Relaxed point defects in BeSnAs2 (I-42d)

Each is one defect in a periodic cell, named by the atoms that it adds and removes. Nearby atoms may have rearranged, and its site needn't be the most stable one. Unless it was free, the lattice is the bulk crystal's, which may come from another functional.

One interstitial H atom (As24Be12HSn12, charge +1), relaxed in r2SCAN:
49
Lattice="2.8065 -8.4194 -5.6473 2.8065 8.4194 -5.6473 8.4194 -2.8065 5.6473" pbc="T T T"
Be 5.606 -2.832 -8.458
Sn 8.503 -0.088 -8.351
Be 5.543 2.878 -8.37
As 4.204 -3.915 -7.02
As 6.979 -1.721 -7.01
As 4.195 1.681 -7.015
Sn 5.74 -5.511 -5.651
Be 2.813 -2.801 -5.614
Be 8.433 -2.798 -5.625
Sn 5.605 0 -5.598
Sn 11.23 -0.01 -5.583
Be 8.412 2.782 -5.623
Sn 5.574 5.591 -5.596
H 3.497 -7.537 -5.127
As 7.362 -4.157 -4.158
As 12.88 -4.244 -4.19
As 3.915 -1.41 -4.191
As 9.523 -1.406 -4.201
As 7.303 1.398 -4.197
As 3.895 4.175 -4.197
As 4.167 -6.771 -3.958
Be 8.437 -5.624 -2.789
Sn 5.61 -2.794 -2.77
Sn 11.203 -2.806 -2.785
Be 2.792 -0.004 -2.804
Be 8.407 -0.013 -2.799
Sn 5.604 2.789 -2.791
Sn 11.183 2.766 -2.813
Be 8.378 5.569 -2.837
As 9.75 -10.117 -1.428
As 7.042 -6.728 -1.357
As 9.819 -4.51 -1.362
As 1.392 -1.16 -1.417
As 7.021 -1.112 -1.366
As 4.197 1.09 -1.369
As 9.798 1.087 -1.372
As 7.005 4.487 -1.381
As 4.206 -4.492 -1.348
Be 10.97 5.324 -0.215
Sn 8.412 -2.815 0.042
Be 5.617 -0.008 0.026
Be 11.208 -0.019 0.022
Sn 8.385 2.773 0.027
As 10.119 -7.007 1.444
As 6.709 -4.233 1.429
As 4.499 -1.428 1.414
As 10.107 -1.412 1.446
As 6.713 1.377 1.464
Sn 8.427 -0.015 2.859

One interstitial H atom (As24Be12HSn12, charge -1), loosely relaxed in r2SCAN:
49
Lattice="2.8065 -8.4194 -5.6473 2.8065 8.4194 -5.6473 8.4194 -2.8065 5.6473" pbc="T T T"
Sn 8.403 -0.012 -8.456
Be 5.596 2.79 -8.459
Be 5.583 -2.806 -8.4
As 4.188 1.684 -7.055
As 4.201 -3.935 -7.017
As 6.999 -1.72 -7.037
Be 8.425 -2.822 -5.661
Sn 5.634 -5.643 -5.638
Sn 5.612 0.009 -5.641
Sn 11.203 -0.007 -5.615
Be 8.417 2.768 -5.639
H 2.821 5.585 -5.261
As 3.726 4.37 -4.4
As 13.003 -4.311 -4.326
As 3.906 -7.026 -4.23
As 7.305 -4.212 -4.221
As 3.918 -1.413 -4.233
As 9.481 -1.406 -4.222
As 7.33 1.368 -4.207
Sn 11.247 -2.831 -2.906
Sn 5.545 2.848 -2.949
Be 8.417 -5.622 -2.815
Sn 5.599 -2.824 -2.806
Be 2.835 0.01 -2.837
Be 8.384 -0.039 -2.835
Sn 11.206 2.794 -2.782
Be 8.408 5.587 -2.804
As 1.431 -1.083 -1.45
As 9.807 -10.125 -1.389
As 7.017 -6.729 -1.405
As 4.198 -4.529 -1.39
As 9.817 -4.498 -1.408
As 7.007 -1.132 -1.393
As 4.236 1.108 -1.409
As 9.759 1.067 -1.44
As 6.996 4.48 -1.42
Be 11.175 -0.03 -0.053
Be 11.203 -5.618 0.004
Sn 2.815 -2.778 -0.008
Sn 8.418 -2.826 0.016
Be 0.029 -0.004 -0.03
Be 5.603 -0.012 0.002
Sn 8.383 2.78 -0.017
As 10.098 -7.016 1.437
As 6.709 -4.233 1.429
As 4.513 -1.403 1.437
As 10.112 -1.399 1.418
As 6.696 1.385 1.426
Sn 8.408 0 2.835

One interstitial H atom (As24Be12HSn12, atomic moments summing to 0.6 μB), loosely relaxed in r2SCAN:
49
Lattice="2.8065 -8.4194 -5.6473 2.8065 8.4194 -5.6473 8.4194 -2.8065 5.6473" pbc="T T T"
Sn 8.406 -0.007 -8.474
Be 5.6 2.792 -8.487
Be 5.566 -2.773 -8.433
As 4.195 -3.929 -7.054
As 7.001 -1.708 -7.057
As 4.2 1.686 -7.068
Be 8.41 -2.816 -5.665
Be 8.423 2.782 -5.665
Sn 5.613 -5.623 -5.647
Sn 5.599 -0.007 -5.648
Sn 11.215 -0.008 -5.64
H 2.919 5.442 -4.987
As 3.819 4.287 -4.361
As 3.906 -7.028 -4.243
As 7.302 -4.21 -4.238
As 12.892 -4.183 -4.224
As 3.902 -1.418 -4.245
As 9.485 -1.392 -4.246
As 7.319 1.379 -4.247
Be 2.8 -0.005 -2.851
Be 8.409 -5.625 -2.839
Sn 5.599 -2.813 -2.832
Sn 11.172 -2.784 -2.836
Be 8.389 -0.017 -2.836
Sn 5.632 2.783 -2.823
Sn 11.211 2.798 -2.815
Be 8.418 5.596 -2.829
As 9.81 -10.128 -1.405
As 7.018 -6.735 -1.42
As 4.209 -4.529 -1.42
As 9.795 -4.507 -1.412
As 1.411 -1.107 -1.428
As 7.005 -1.125 -1.411
As 4.192 1.095 -1.412
As 9.776 1.092 -1.43
As 7.022 4.501 -1.402
Be 11.185 -0.039 -0.059
Be 11.204 -5.619 -0.015
Sn 2.845 -2.791 -0.028
Sn 8.404 -2.82 0.008
Be 5.609 -0.012 -0.011
Sn 8.407 2.799 0.01
As 10.101 -7.017 1.415
As 6.707 -4.231 1.413
As 4.51 -1.4 1.425
As 10.101 -1.404 1.404
As 6.704 1.388 1.408
Sn 8.399 -0.008 2.819
Be 8.424 -2.816 5.628
